Relaxed structures from a DFT study of aniline adsorbed on Si0.5Ge0.5(100)-(2×1), with one Cl on each dimer atom

They can include metastable forms and reference structures, such as a clean host or a free molecule. Learned potentials proposed many of the starting structures, and made any amorphous part.

A slab (C6Cl8Ge28H23NSi28), relaxed in r2SCAN+rVV10 with the first 32 atoms held:
94
Lattice="11.0667 0 0 0 11.0667 0 0 0 32" pbc="T T F"
H 3.596 0.844 5.008
H 9.13 0.837 5.006
H 4.705 1.918 5.013
H 10.255 1.961 5.027
H 0.814 3.579 5.035
H 6.37 3.603 5.013
H 1.926 4.693 5.019
H 7.489 4.716 5.039
H 9.122 6.337 5.039
H 3.593 6.367 5
H 4.722 7.495 5.027
H 10.248 7.492 5.04
H 0.82 9.111 5.042
H 6.348 9.117 5.04
H 1.931 10.231 5.012
H 7.464 10.232 5.009
Ge 2.767 0 5.954
Ge 8.3 0 5.954
Si 0 2.767 5.954
Ge 5.533 2.767 5.954
Ge 2.767 5.533 5.954
Si 8.3 5.533 5.954
Si 0 8.3 5.954
Si 5.533 8.3 5.954
Si 1.383 1.383 7.337
Ge 6.917 1.383 7.337
Si 4.15 4.15 7.337
Ge 9.683 4.15 7.337
Si 1.383 6.917 7.337
Si 6.917 6.917 7.337
Ge 4.15 9.683 7.337
Ge 9.683 9.683 7.337
Si 2.725 2.809 8.671
Si 0.052 5.516 8.693
Ge 5.534 5.534 8.723
Ge 2.759 8.273 8.738
Si 8.255 8.302 8.682
Si 5.54 11.05 8.707
Ge 0.004 0.04 8.757
Ge 8.328 2.745 8.774
Ge 4.114 1.385 9.99
Ge 9.665 6.897 9.978
Si 1.382 4.149 10.124
Si 6.936 4.159 10.06
Si 1.407 9.695 10.058
Si 9.712 1.403 10.203
Ge 4.158 6.916 10.227
Ge 6.878 9.651 10.152
Ge 5.544 2.767 11.375
Si 8.298 5.53 11.359
Ge 0.002 8.305 11.366
Si 2.777 11.045 11.377
Si 0.037 2.785 11.532
Ge 2.748 5.486 11.641
Ge 8.313 11.057 11.576
Si 5.526 8.297 11.656
Si 1.427 1.318 12.773
Ge 9.649 4.209 12.849
Si 6.984 6.817 12.829
Si 9.762 9.649 12.837
Ge 6.839 1.397 12.923
Si 4.079 9.754 12.889
Ge 4.275 4.091 12.974
Ge 1.31 6.981 12.965
Ge 8.826 7.792 14.015
Si 0.415 10.679 14.024
Si 5.001 0.453 14.122
Ge 3.25 2.18 14.081
Ge 7.697 3.363 14.07
Si 10.537 6.031 14.13
Ge 2.161 8.966 14.137
Si 5.936 5.286 14.292
Cl 4.38 6.699 14.905
Cl 10.881 0.178 15.902
Cl 2.592 2.653 16.097
Cl 8.41 2.781 16.102
Cl 10.916 5.576 16.099
Cl 8.205 8.328 16.072
Cl 5.486 11.057 16.072
N 6.612 5.455 16.159
H 6.996 6.409 16.21
H 7.405 4.809 16.271
Cl 2.403 8.784 16.296
H 5.768 3.106 17.095
C 5.715 5.247 17.292
C 5.378 3.952 17.649
H 5.488 7.349 17.673
C 5.224 6.345 17.984
C 4.532 3.754 18.733
H 4.258 2.745 19.012
C 4.375 6.134 19.06
C 4.029 4.841 19.436
H 3.979 6.985 19.6
H 3.363 4.681 20.274

A slab (C6Cl8Ge28H23NSi28), relaxed in r2SCAN+rVV10 with the first 32 atoms held:
94
Lattice="11.0667 0 0 0 11.0667 0 0 0 32" pbc="T T F"
H 3.596 0.844 5.008
H 9.13 0.837 5.006
H 4.705 1.918 5.013
H 10.255 1.961 5.027
H 0.814 3.579 5.035
H 6.37 3.603 5.013
H 1.926 4.693 5.019
H 7.489 4.716 5.039
H 9.122 6.337 5.039
H 3.593 6.367 5
H 4.722 7.495 5.027
H 10.248 7.492 5.04
H 0.82 9.111 5.042
H 6.348 9.117 5.04
H 1.931 10.231 5.012
H 7.464 10.232 5.009
Ge 2.767 0 5.954
Ge 8.3 0 5.954
Si 0 2.767 5.954
Ge 5.533 2.767 5.954
Ge 2.767 5.533 5.954
Si 8.3 5.533 5.954
Si 0 8.3 5.954
Si 5.533 8.3 5.954
Si 1.383 1.383 7.337
Ge 6.917 1.383 7.337
Si 4.15 4.15 7.337
Ge 9.683 4.15 7.337
Si 1.383 6.917 7.337
Si 6.917 6.917 7.337
Ge 4.15 9.683 7.337
Ge 9.683 9.683 7.337
Si 2.725 2.805 8.668
Si 0.047 5.513 8.695
Ge 5.537 5.533 8.719
Ge 2.753 8.28 8.735
Si 8.258 8.301 8.682
Si 5.546 11.048 8.708
Ge 0.001 0.044 8.757
Ge 8.329 2.744 8.78
Ge 4.118 1.384 9.985
Ge 9.659 6.894 9.985
Si 1.366 4.13 10.12
Si 6.936 4.163 10.065
Si 1.401 9.701 10.058
Si 9.713 1.403 10.214
Ge 4.162 6.922 10.211
Ge 6.901 9.665 10.155
Ge 5.536 2.774 11.373
Si 8.282 5.539 11.377
Ge 11.055 8.317 11.36
Si 2.774 11.056 11.37
Si 0.034 2.772 11.561
Ge 2.729 5.493 11.596
Si 5.534 8.307 11.633
Ge 8.332 11.063 11.608
Si 1.438 1.301 12.806
Si 6.966 6.843 12.847
Ge 6.833 1.416 12.931
Ge 4.218 4.098 12.941
Ge 9.653 4.227 12.869
Ge 1.295 6.969 12.924
Si 9.771 9.629 12.876
Si 4.1 9.769 12.852
Si 5.012 0.448 14.132
Ge 3.261 2.18 14.116
Ge 7.766 3.32 14.146
Si 6.042 5.09 14.129
Ge 8.812 7.785 14.076
Ge 2.23 8.9 14.093
Si 0.461 10.63 14.058
Si 10.546 6.042 14.15
Cl 10.994 0.121 15.94
Cl 5.555 5.629 16.044
Cl 2.684 2.659 16.144
Cl 10.997 5.565 16.092
Cl 8.243 8.342 16.096
Cl 5.498 11.008 16.055
Cl 8.298 2.827 16.182
Cl 2.743 8.424 16.15
H 10.139 8.041 18.157
H 0.729 8.221 18.25
N 10.904 8.484 18.642
H 8.598 9.792 18.787
C 10.747 9.843 18.873
C 9.472 10.418 18.932
H 1.789 10.228 19.039
C 0.796 10.663 19.08
C 9.324 0.711 19.162
H 8.328 1.137 19.198
C 0.637 0.955 19.308
C 10.436 1.528 19.344
H 1.516 1.572 19.455
H 10.317 2.589 19.52

A slab (C6Cl8Ge28H23NSi28), relaxed in r2SCAN+rVV10 with the first 32 atoms held:
94
Lattice="11.0667 0 0 0 11.0667 0 0 0 32" pbc="T T F"
H 3.596 0.844 5.008
H 9.13 0.837 5.006
H 4.705 1.918 5.013
H 10.255 1.961 5.027
H 0.814 3.579 5.035
H 6.37 3.603 5.013
H 1.926 4.693 5.019
H 7.489 4.716 5.039
H 9.122 6.337 5.039
H 3.593 6.367 5
H 4.722 7.495 5.027
H 10.248 7.492 5.04
H 0.82 9.111 5.042
H 6.348 9.117 5.04
H 1.931 10.231 5.012
H 7.464 10.232 5.009
Ge 2.767 0 5.954
Ge 8.3 0 5.954
Si 0 2.767 5.954
Ge 5.533 2.767 5.954
Ge 2.767 5.533 5.954
Si 8.3 5.533 5.954
Si 0 8.3 5.954
Si 5.533 8.3 5.954
Si 1.383 1.383 7.337
Ge 6.917 1.383 7.337
Si 4.15 4.15 7.337
Ge 9.683 4.15 7.337
Si 1.383 6.917 7.337
Si 6.917 6.917 7.337
Ge 4.15 9.683 7.337
Ge 9.683 9.683 7.337
Si 2.721 2.808 8.669
Si 0.05 5.51 8.701
Ge 5.537 5.528 8.712
Ge 2.754 8.277 8.739
Si 8.259 8.301 8.674
Si 5.543 11.05 8.711
Ge 0.004 0.046 8.752
Ge 8.334 2.741 8.785
Ge 4.109 1.388 9.988
Ge 9.654 6.897 9.978
Si 1.364 4.12 10.135
Si 6.933 4.162 10.061
Si 1.4 9.706 10.055
Ge 6.909 9.662 10.147
Si 9.736 1.41 10.219
Ge 4.155 6.899 10.208
Ge 11.042 8.331 11.349
Si 2.755 0.003 11.38
Ge 5.523 2.784 11.375
Si 8.266 5.553 11.366
Si 0.031 2.782 11.601
Ge 2.723 5.478 11.618
Si 5.538 8.287 11.602
Ge 8.358 11.057 11.588
Si 6.958 6.846 12.845
Si 4.125 9.76 12.797
Si 1.442 1.309 12.868
Ge 6.86 1.412 12.881
Ge 9.657 4.298 12.868
Ge 1.262 6.971 12.897
Si 9.755 9.608 12.89
Ge 4.203 4.077 12.985
Ge 8.858 7.697 14.045
Ge 2.261 8.884 14.019
Si 5.082 0.394 14.075
Ge 7.782 3.316 14.087
Si 6.053 5.076 14.117
Si 0.476 10.591 14.064
Ge 3.338 2.102 14.16
Si 10.743 5.918 14.334
Cl 0.94 4.298 15.033
Cl 5.604 10.861 15.965
Cl 0.021 11.043 16.021
Cl 8.303 2.781 16.128
Cl 5.631 5.607 16.066
Cl 2.76 8.339 16.105
Cl 8.222 8.428 16.051
N 10.945 6.688 16.192
H 0.824 7.094 16.2
Cl 3.079 2.316 16.311
H 10.286 7.472 16.274
H 8.639 5.862 17.241
C 10.785 5.848 17.371
H 1.835 5.659 17.689
C 9.507 5.508 17.785
C 0.845 5.397 18.044
C 9.358 4.7 18.905
H 8.362 4.423 19.229
C 0.682 4.587 19.159
C 10.474 4.239 19.59
H 1.556 4.224 19.686
H 10.351 3.602 20.457

A slab (C6Cl8Ge28H23NSi28), relaxed in r2SCAN+rVV10 with the first 32 atoms held:
94
Lattice="11.0667 0 0 0 11.0667 0 0 0 32" pbc="T T F"
H 3.596 0.844 5.008
H 9.13 0.837 5.006
H 4.705 1.918 5.013
H 10.255 1.961 5.027
H 0.814 3.579 5.035
H 6.37 3.603 5.013
H 1.926 4.693 5.019
H 7.489 4.716 5.039
H 9.122 6.337 5.039
H 3.593 6.367 5
H 4.722 7.495 5.027
H 10.248 7.492 5.04
H 0.82 9.111 5.042
H 6.348 9.117 5.04
H 1.931 10.231 5.012
H 7.464 10.232 5.009
Ge 2.767 0 5.954
Ge 8.3 0 5.954
Si 0 2.767 5.954
Ge 5.533 2.767 5.954
Ge 2.767 5.533 5.954
Si 8.3 5.533 5.954
Si 0 8.3 5.954
Si 5.533 8.3 5.954
Si 1.383 1.383 7.337
Ge 6.917 1.383 7.337
Si 4.15 4.15 7.337
Ge 9.683 4.15 7.337
Si 1.383 6.917 7.337
Si 6.917 6.917 7.337
Ge 4.15 9.683 7.337
Ge 9.683 9.683 7.337
Si 2.725 2.805 8.668
Si 0.047 5.513 8.696
Ge 5.537 5.532 8.719
Ge 2.753 8.28 8.735
Si 8.258 8.301 8.682
Si 5.546 11.048 8.708
Ge 0.001 0.044 8.757
Ge 8.33 2.744 8.78
Ge 4.117 1.383 9.985
Ge 9.659 6.894 9.986
Si 1.366 4.129 10.12
Si 6.936 4.162 10.064
Si 1.401 9.701 10.058
Si 9.713 1.402 10.215
Ge 4.162 6.922 10.21
Ge 6.901 9.664 10.156
Ge 5.536 2.774 11.373
Si 8.281 5.538 11.377
Ge 11.054 8.317 11.361
Si 2.774 11.056 11.37
Si 0.035 2.77 11.562
Ge 2.729 5.492 11.595
Si 5.535 8.307 11.632
Ge 8.333 11.062 11.609
Si 1.437 1.299 12.809
Si 6.967 6.844 12.848
Ge 6.833 1.415 12.931
Ge 4.218 4.097 12.941
Ge 9.653 4.226 12.867
Ge 1.296 6.968 12.922
Si 9.772 9.629 12.88
Si 4.101 9.768 12.851
Si 5.012 0.447 14.132
Ge 3.262 2.179 14.116
Ge 7.765 3.32 14.143
Si 6.041 5.091 14.129
Si 10.547 6.04 14.148
Ge 8.813 7.784 14.077
Ge 2.232 8.896 14.092
Si 0.464 10.627 14.065
Cl 10.995 0.119 15.945
Cl 5.556 5.627 16.045
Cl 2.688 2.659 16.145
Cl 10.998 5.552 16.087
Cl 8.248 8.333 16.1
Cl 2.754 8.413 16.144
Cl 5.498 11.005 16.054
Cl 8.291 2.83 16.181
H 10.159 7.9 18.148
H 0.759 7.969 18.229
N 10.957 8.291 18.625
H 8.742 9.738 18.804
C 10.89 9.656 18.861
C 9.654 10.309 18.94
H 1.954 9.909 19.012
C 0.99 10.404 19.061
C 9.594 0.607 19.177
H 8.626 1.094 19.225
C 0.918 0.702 19.299
H 1.835 1.263 19.44
C 10.756 1.352 19.35
H 10.704 2.418 19.534
